Relaxed structures from a DFT study of a C dangling bond (backed by three Si) near the interface of SiO2 on the polar faces of 4H-SiC

They can include metastable forms and reference structures, such as a clean host or a free molecule. Learned potentials proposed many of the starting structures, and made any amorphous part.

A reaction's end (C91H8O63Si120), relaxed in HSE06:
282
Lattice="11.0972 0 0 -0.4268 11.089 0 -0.8096 0.6209 25.9901" pbc="T T T"
C 4.058 4.634 0.515
C 3.166 7.624 0.639
C 7.963 1.047 0.745
C 4.934 1.633 0.661
C 0.968 5.3 0.735
C 6.154 6.863 0.715
C 8.272 9.032 0.714
C 10.85 0.114 0.782
C 1.886 2.381 0.775
C 10.013 3.052 0.806
C 7.031 3.89 0.791
C 9.183 6.068 0.817
C 0.181 8.29 0.818
C 5.304 9.817 0.793
C 2.317 10.561 0.774
Si 3.627 2.897 1.245
Si 2.75 5.851 1.183
Si 5.734 5.129 1.305
Si 4.874 8.086 1.343
Si 7.033 10.327 1.284
Si 1.459 0.662 1.395
Si 6.596 2.176 1.364
Si 0.606 3.579 1.399
Si 8.736 4.32 1.403
Si -0.227 6.584 1.448
Si 7.852 7.322 1.359
Si 1.894 8.819 1.356
Si 9.98 9.5 1.389
Si 4.034 11.043 1.374
Si 9.632 1.365 1.512
C 2.75 5.842 3.133
C 6.593 2.151 3.247
C 3.62 2.898 3.171
C 5.726 5.111 3.204
C 7.875 7.319 3.241
C 4.876 8.072 3.225
C 1.905 8.805 3.242
C 7.033 10.313 3.2
C 1.468 0.668 3.272
C 9.601 1.388 3.345
C 0.619 3.608 3.274
C 8.735 4.357 3.273
C -0.222 6.571 3.299
C 9.998 9.521 3.269
C 4.035 11.036 3.251
Si 2.341 4.125 3.829
Si 4.447 6.341 3.83
Si 6.591 8.572 3.841
Si 6.17 0.429 3.869
Si 3.185 1.179 3.864
Si 0.21 1.895 3.93
Si 8.297 2.633 3.898
Si 5.309 3.387 3.85
Si 10.444 4.843 3.9
Si 7.436 5.595 3.861
Si 1.497 7.071 3.858
Si 9.581 7.803 3.895
Si 3.606 9.307 3.872
Si 0.618 10.025 3.888
Si 8.725 10.75 3.907
C 5.312 3.38 5.748
C 2.344 4.125 5.738
C 7.441 5.596 5.75
C 4.453 6.343 5.732
C 6.589 8.565 5.739
C 6.169 0.416 5.759
C 3.184 1.173 5.764
C 0.201 1.896 5.801
C 8.296 2.631 5.776
C 10.443 4.849 5.776
C 1.494 7.073 5.751
C 9.584 7.806 5.775
C 3.607 9.304 5.764
C 0.621 10.029 5.78
C 8.723 10.753 5.785
Si 1.482 0.668 6.407
Si 9.578 1.395 6.389
Si 6.585 2.137 6.381
Si 3.613 2.892 6.39
Si 0.641 3.628 6.384
Si 8.727 4.361 6.376
Si 5.728 5.111 6.363
Si 2.763 5.844 6.386
Si -0.216 6.578 6.374
Si 7.863 7.327 6.365
Si 4.884 8.067 6.373
Si 1.907 8.797 6.393
Si 10.01 9.531 6.403
Si 7.014 10.277 6.399
Si 4.037 11.026 6.394
C 5.726 5.113 8.244
C -0.211 6.583 8.248
C 7.861 7.334 8.238
C 1.48 0.671 8.295
C 9.577 1.391 8.259
C 6.58 2.127 8.261
C 3.614 2.886 8.287
C 0.645 3.629 8.26
C 8.731 4.358 8.252
C 2.759 5.842 8.281
C 4.886 8.065 8.267
C 1.907 8.798 8.281
C 10.011 9.536 8.284
C 7.014 10.281 8.289
C 4.035 11.022 8.289
Si 10.041 3.106 8.85
Si 6.991 3.858 8.836
Si 9.163 6.116 8.825
Si 7.874 0.919 8.917
Si 4.882 1.653 8.942
Si 1.91 2.402 8.926
Si 4.034 4.609 8.919
Si 1.053 5.347 8.912
Si 6.164 6.832 8.889
Si 3.189 7.566 8.917
Si 0.198 8.302 8.902
Si 8.296 9.047 8.904
Si 5.308 9.785 8.923
Si 2.332 10.524 8.917
Si -0.664 11.267 8.909
C 10.053 3.094 10.708
C 6.982 3.848 10.684
C 9.162 6.122 10.671
C 7.878 0.923 10.825
C 1.908 2.41 10.83
C 4.038 4.609 10.823
C 1.052 5.343 10.819
C 6.165 6.831 10.784
C 3.193 7.568 10.821
C 0.194 8.295 10.79
C 8.295 9.046 10.796
C 5.309 9.785 10.825
C 2.328 10.525 10.804
C -0.668 11.275 10.799
C 4.879 1.651 10.868
Si 8.732 4.355 11.09
Si 1.472 0.676 11.407
Si 5.771 5.093 11.387
Si -0.258 6.561 11.396
Si 7.882 7.299 11.386
Si 1.897 8.8 11.418
Si 10.013 9.543 11.394
Si 7.02 10.28 11.439
Si 9.587 1.426 11.454
Si 6.605 2.165 11.45
Si 3.601 2.902 11.5
Si 0.603 3.622 11.457
Si 2.764 5.844 11.453
Si 4.901 8.061 11.464
Si 4.022 10.998 11.48
C 8.739 4.337 12.813
C 1.475 0.678 13.263
C 5.818 5.081 13.265
C -0.286 6.53 13.294
C 7.901 7.268 13.28
C 1.878 8.796 13.291
C 10.016 9.557 13.261
C 7.019 10.28 13.326
C 9.582 1.452 13.428
C 6.62 2.178 13.38
C 0.563 3.625 13.407
C 2.784 5.859 13.356
C 4.919 8.055 13.403
C 4.019 10.98 13.402
C 3.581 2.922 13.46
Si 10.193 4.791 13.841
Si 7.638 5.435 13.788
Si 9.595 7.813 13.842
Si 8.355 2.881 13.871
Si 4.555 6.297 13.919
Si 1.42 7.071 13.892
Si 0.617 10.045 13.881
Si 8.729 10.774 13.926
Si 6.169 0.43 13.964
Si 3.16 1.147 13.96
Si 0.224 1.872 13.991
Si 5.348 3.415 13.958
Si 2.245 4.197 14.04
Si 6.664 8.525 13.957
Si 3.555 9.214 14.032
C 8.719 4.406 15.129
H 1.258 7.143 15.339
O 4.793 6.161 15.546
O 9.54 7.942 15.471
O 0.669 10.213 15.525
O 6.063 0.446 15.581
O 2.95 1.027 15.589
O 5.512 3.629 15.587
O 6.993 8.56 15.586
O 3.324 8.938 15.649
O 8.736 10.51 15.556
O 0.425 1.656 15.65
O 1.989 4.485 15.655
Si 8.488 9.001 16.121
Si 1.526 0.542 16.215
H 8.702 4.447 16.214
Si 5.182 4.913 16.514
Si 6.214 0.752 17.144
H 10.393 1.765 17.085
Si 2.396 5.136 17.09
O 2.44 6.75 17.084
Si 3.072 8.246 17.109
O 7.446 1.775 17.327
O 3.875 4.57 17.398
O 6.265 5.276 17.65
O 4.882 1.467 17.74
O 8.75 8.944 17.688
O 4.526 8.19 17.795
O 1.22 11.491 17.815
O 10.013 1.55 17.945
O 6.058 10.409 17.863
O 2.074 9.095 18.059
O 1.505 4.593 18.325
Si 8.604 2.158 18.385
O 8.71 3.78 18.51
Si 5.57 9.072 18.639
O 8.942 6.48 18.709
Si 8.384 7.988 18.932
Si 1.474 10.319 18.934
O 6.774 8.075 19.039
Si 4.545 2.22 19.138
Si 5.87 5.039 19.244
O 2.985 2.608 19.273
O 5.473 3.488 19.413
Si 8.688 5.074 19.485
Si 1.881 3.715 19.648
H 4.822 5.939 19.715
O 0.067 10.02 19.657
O 8.175 1.462 19.781
O 4.859 9.557 19.991
O 7.212 5.23 20.129
O 0.526 3.013 20.185
O 2.509 10.659 20.154
O 4.955 1.165 20.28
O 9.045 8.595 20.26
O 9.777 4.851 20.648
Si 4.055 10.768 20.668
Si 10.089 9.688 20.815
O 2.434 4.659 20.873
Si 8.674 1.164 21.281
Si -0.516 3.599 21.29
O 9.246 10.976 21.311
O 9.544 2.459 21.737
O 1.057 6.697 21.766
O -0.241 9.01 22.071
O 7.35 0.938 22.207
Si 1.657 5.244 22.176
O 4.518 10.686 22.219
O 0.414 4.217 22.485
Si 0.198 7.634 22.766
Si 5.625 11.53 23.065
O 9.977 6.789 23.226
O 2.536 5.491 23.511
O 5.225 1.57 23.844
O 1.149 7.921 24.05
O 8.833 4.462 24.132
O 4.123 3.701 24.246
O 9.756 2.033 24.342
O 5.074 5.997 24.328
O 3.933 8.188 24.289
O 6.674 8.249 24.307
O 6.166 10.653 24.296
O 2.629 1.584 24.387
O 2.379 10.119 24.354
O 8.711 10.38 24.362
O -0.001 11.254 24.356
Si 9.593 5.877 24.495
Si 3.679 5.174 24.618
Si 4.083 2.204 24.765
Si 5.315 7.517 24.839
Si 2.438 8.565 24.781
Si 7.313 9.677 24.85
Si 1.499 11.325 24.923
Si 9.631 11.631 24.91
Si 8.797 3.123 25.073
O -0.097 5.668 25.315
O 7.446 2.146 25.36
O 8.556 6.764 25.376
H 0.994 3.01 25.671
H 6.252 4.498 25.688
H -0.648 8.866 25.714
H 4.465 10.45 25.691

A reaction's end (C91H8O63Si120), relaxed in HSE06:
282
Lattice="11.0972 0 0 -0.4268 11.089 0 -0.8096 0.6209 25.9901" pbc="T T T"
C 4.055 4.635 0.517
C 3.159 7.627 0.647
C 4.919 1.636 0.653
C 1.869 2.41 0.737
C 6.146 6.86 0.719
C 8.269 9.033 0.716
C 10.843 0.118 0.774
C 7.947 1.043 0.76
C 10.005 3.05 0.803
C 7.024 3.889 0.794
C 0.982 5.273 0.779
C 9.184 6.058 0.821
C 0.179 8.288 0.816
C 5.297 9.817 0.793
C 2.308 10.574 0.764
Si 3.559 2.881 1.218
Si 2.775 5.855 1.197
Si 1.466 0.736 1.347
Si 5.727 5.124 1.313
Si 4.87 8.089 1.349
Si 7.024 10.325 1.291
Si 6.574 2.174 1.368
Si 0.629 3.509 1.423
Si 8.73 4.307 1.407
Si -0.234 6.586 1.442
Si 7.846 7.324 1.353
Si 1.889 8.838 1.357
Si 9.98 9.51 1.39
Si 4.022 11.05 1.367
Si 9.625 1.357 1.516
C 2.749 5.841 3.136
C 3.625 2.901 3.173
C 5.724 5.111 3.208
C 7.876 7.316 3.235
C 4.874 8.072 3.228
C 1.902 8.808 3.24
C 7.029 10.311 3.204
C 4.03 11.038 3.247
C 1.463 0.667 3.259
C 9.599 1.388 3.346
C 6.588 2.152 3.25
C 0.605 3.615 3.293
C 8.73 4.358 3.273
C -0.218 6.567 3.29
C 9.996 9.522 3.268
Si 2.341 4.116 3.829
Si 4.447 6.341 3.834
Si 6.589 8.571 3.841
Si 6.163 0.429 3.869
Si 3.175 1.184 3.855
Si 0.213 1.891 3.93
Si 8.293 2.631 3.899
Si 5.301 3.385 3.853
Si 10.44 4.843 3.905
Si 7.433 5.594 3.861
Si 1.498 7.075 3.857
Si 9.581 7.805 3.889
Si 3.603 9.312 3.871
Si 0.618 10.036 3.881
Si 8.722 10.75 3.907
C 2.341 4.126 5.74
C 4.45 6.343 5.734
C 1.491 7.073 5.75
C 6.588 8.565 5.739
C 6.167 0.417 5.76
C 3.181 1.173 5.763
C 0.198 1.896 5.804
C 8.294 2.632 5.777
C 5.312 3.382 5.753
C 10.437 4.853 5.78
C 7.439 5.597 5.75
C 9.583 7.806 5.771
C 3.605 9.305 5.764
C 0.619 10.029 5.778
C 8.721 10.754 5.785
Si 1.481 0.668 6.406
Si 9.577 1.395 6.389
Si 6.582 2.138 6.382
Si 3.611 2.892 6.389
Si 0.638 3.629 6.383
Si 8.724 4.362 6.378
Si 5.727 5.111 6.365
Si 2.76 5.843 6.386
Si -0.218 6.579 6.375
Si 7.863 7.327 6.364
Si 4.882 8.068 6.373
Si 1.905 8.799 6.391
Si 10.01 9.532 6.4
Si 7.012 10.278 6.399
Si 4.033 11.028 6.392
C 5.724 5.114 8.246
C -0.213 6.584 8.249
C 7.861 7.334 8.238
C 1.478 0.671 8.295
C 9.575 1.392 8.26
C 6.579 2.127 8.263
C 3.612 2.887 8.288
C 0.643 3.63 8.26
C 8.729 4.359 8.254
C 2.758 5.843 8.282
C 4.885 8.066 8.267
C 1.906 8.798 8.281
C 10.01 9.536 8.284
C 7.012 10.281 8.289
C 4.033 11.023 8.289
Si 10.039 3.107 8.85
Si 6.989 3.859 8.837
Si 9.162 6.117 8.825
Si 7.873 0.919 8.917
Si 4.88 1.653 8.941
Si 1.909 2.402 8.925
Si 4.032 4.609 8.918
Si 1.052 5.348 8.912
Si 6.163 6.833 8.889
Si 3.188 7.567 8.917
Si 0.197 8.303 8.902
Si 8.295 9.048 8.903
Si 5.307 9.786 8.922
Si 2.331 10.524 8.917
Si -0.665 11.268 8.909
C 10.052 3.094 10.71
C 6.982 3.849 10.686
C 9.162 6.123 10.672
C 7.877 0.924 10.826
C 1.907 2.411 10.831
C 4.037 4.61 10.824
C 1.051 5.344 10.82
C 6.165 6.832 10.784
C 3.192 7.569 10.822
C 0.193 8.296 10.791
C 8.294 9.047 10.797
C 5.308 9.785 10.826
C 2.327 10.525 10.805
C -0.669 11.275 10.799
C 4.878 1.651 10.869
Si 8.731 4.356 11.09
Si 1.471 0.677 11.407
Si 6.604 2.165 11.45
Si 5.77 5.094 11.387
Si -0.258 6.562 11.396
Si 7.881 7.3 11.386
Si 1.896 8.8 11.418
Si 10.012 9.544 11.394
Si 7.019 10.281 11.439
Si 9.586 1.427 11.453
Si 3.6 2.902 11.5
Si 0.603 3.622 11.457
Si 2.764 5.844 11.453
Si 4.9 8.062 11.463
Si 4.021 10.999 11.48
C 8.739 4.339 12.813
C 1.475 0.678 13.264
C 5.817 5.082 13.267
C -0.286 6.532 13.296
C 7.9 7.269 13.281
C 1.877 8.796 13.292
C 10.016 9.558 13.262
C 7.019 10.28 13.327
C 9.582 1.453 13.429
C 6.62 2.178 13.381
C 0.563 3.627 13.41
C 2.784 5.859 13.357
C 4.919 8.056 13.404
C 4.019 10.98 13.403
C 3.581 2.922 13.462
Si 10.192 4.793 13.842
Si 7.638 5.436 13.788
Si 9.595 7.814 13.842
Si 8.355 2.882 13.871
Si 4.555 6.298 13.919
Si 1.42 7.072 13.893
Si 0.617 10.046 13.881
Si 8.729 10.775 13.926
Si 6.17 0.43 13.963
Si 3.16 1.148 13.96
Si 0.223 1.873 13.991
Si 5.348 3.415 13.957
Si 2.245 4.197 14.04
Si 6.664 8.526 13.958
Si 3.555 9.215 14.031
C 8.719 4.407 15.129
H 1.261 7.143 15.34
O 4.792 6.162 15.548
O 9.54 7.943 15.473
O 0.669 10.213 15.526
O 6.067 0.444 15.581
O 2.95 1.028 15.59
O 5.512 3.63 15.588
O 6.993 8.562 15.588
O 3.326 8.939 15.65
O 8.736 10.513 15.557
O 0.425 1.656 15.652
O 1.992 4.485 15.658
Si 8.489 9.003 16.12
Si 1.526 0.543 16.214
H 8.702 4.448 16.214
Si 5.185 4.914 16.514
Si 6.219 0.752 17.142
H 10.396 1.764 17.081
Si 2.401 5.137 17.09
O 2.442 6.751 17.089
Si 3.075 8.247 17.109
O 7.45 1.776 17.328
O 3.88 4.573 17.402
O 4.886 1.47 17.736
O 6.268 5.277 17.65
O 8.752 8.947 17.689
O 4.529 8.192 17.797
O 1.22 11.492 17.815
O 10.021 1.555 17.945
O 6.059 10.412 17.867
O 2.078 9.096 18.061
O 1.512 4.595 18.33
Si 8.609 2.156 18.385
O 8.715 3.779 18.515
Si 5.572 9.074 18.642
O 8.944 6.483 18.71
Si 8.387 7.991 18.932
Si 1.479 10.321 18.932
O 6.777 8.078 19.044
Si 4.552 2.219 19.136
Si 5.871 5.041 19.243
O 2.99 2.604 19.273
O 5.475 3.49 19.415
Si 8.688 5.076 19.483
Si 1.891 3.712 19.647
H 4.825 5.942 19.716
O 0.074 10.018 19.66
O 8.181 1.456 19.78
O 4.861 9.557 19.995
O 7.214 5.231 20.13
O 0.535 3.019 20.193
O 2.512 10.664 20.152
O 4.964 1.164 20.275
O 9.05 8.594 20.262
O 9.779 4.859 20.65
Si 4.058 10.771 20.668
Si 10.094 9.69 20.814
O 2.448 4.648 20.88
Si 8.677 1.162 21.281
Si -0.516 3.603 21.287
O 9.254 10.977 21.314
O 9.545 2.464 21.728
O 1.085 6.7 21.76
O -0.237 9.004 22.073
O 7.354 0.934 22.205
Si 1.671 5.24 22.173
O 4.513 10.694 22.22
O 0.405 4.236 22.491
Si 0.227 7.638 22.756
Si 5.626 11.532 23.066
O 10.007 6.762 23.209
O 2.509 5.471 23.538
O 5.249 1.58 23.848
O 8.822 4.426 24.11
O 1.142 7.884 24.07
O 4.134 3.702 24.238
O 2.661 1.557 24.331
O 9.711 2.012 24.311
O 5.063 6.003 24.32
O 3.929 8.197 24.294
O 6.69 8.225 24.33
O 2.338 10.105 24.345
O 6.163 10.63 24.281
O -0.008 11.262 24.339
Si 9.53 5.845 24.415
O 8.714 10.364 24.362
Si 3.681 5.165 24.632
Si 4.082 2.201 24.759
Si 5.306 7.518 24.848
Si 2.432 8.567 24.793
Si 7.314 9.674 24.855
Si 1.491 11.344 24.914
Si 9.63 11.629 24.908
Si 8.778 3.083 25.087
H 0.401 4.676 25.144
O -0.044 5.557 25.277
O 7.424 2.131 25.371
O 8.649 6.756 25.384
H 6.238 4.492 25.69
H -0.649 8.88 25.712
H 4.462 10.447 25.691
